NaLiMgS2 (I-4m2)

This crystal was derived from KLiMgS2 (I-4m2; itself a constructed crystal) by replacing K by Na.

Method
We optimised the atoms and lattice with plane-wave PBEsol in VASP, keeping the symmetry. We then ran the hybrid HSE06 (Quantum ESPRESSO) on the result. For comparison we relaxed it with the machine-learned potential PET-OMAD-S.

Computing times, on virtual CPUs of a shared AMD EPYC server
Method | k-points | One run
PBEsol (VASP) | 6×6×6 | not given
r2SCAN (VASP) | 6×6×6 | not given
TASK (GPAW) | 6×6×6 | 4.5 min on 2 CPUs
TPSSh (VASP) | 4×4×4 | not given
HSE06 (Quantum ESPRESSO) | 4×4×4 | not given
PET-OMAD-S | n/a | under 1 s on 1 CPU
One run is the wall time to compute the 5-atom cell from scratch, at fixed geometry with those k-points, plus any analysis of its bands, orbitals and charges, which differs between methods.

A machine-learned potential finds that this structure, once disturbed, distorts and gains at least 84 meV per atom. The HSE06 k-mesh misses a band edge, which was reached by a step of 0.08 eV along the PBEsol bands. The formation energy's elemental references include the S8 molecule.

Structure
The crystal is tetragonal (I-4m2). Its primitive cell in extended XYZ format, in Å:
5
Lattice="0 -3.9771 0 -3.9771 0 0 1.9886 -1.9886 -6.3424" pbc="T T T"
Li 0 -1.989 -3.171
Mg -1.989 -3.977 -3.171
S -1.989 -1.989 -1.777
S 0 -3.977 -4.565
Na 0 0 0

Properties
Property | PBEsol | HSE06 | PET-OMAD-S
Band gap (eV) | 2.43 | 3.53 | n/a
Formation energy (eV/atom) | −1.231 | n/a | −1.244
Volume per atom (Å³) | 20.06 | n/a | 20.11
Harmonic-mean electron mass (m_e) | 0.272 | n/a | n/a

In PBEsol the gap is indirect; the valence edge is mainly S p; the conduction edge is mainly S s and Na s. TASK in the program GPAW disagrees on the harmonic-mean electron mass, giving 0.599 m_e.

Stability
At 0 K, PBEsol finds it unstable, with imaginary vibration at the zone centre (down to 61i cm⁻¹).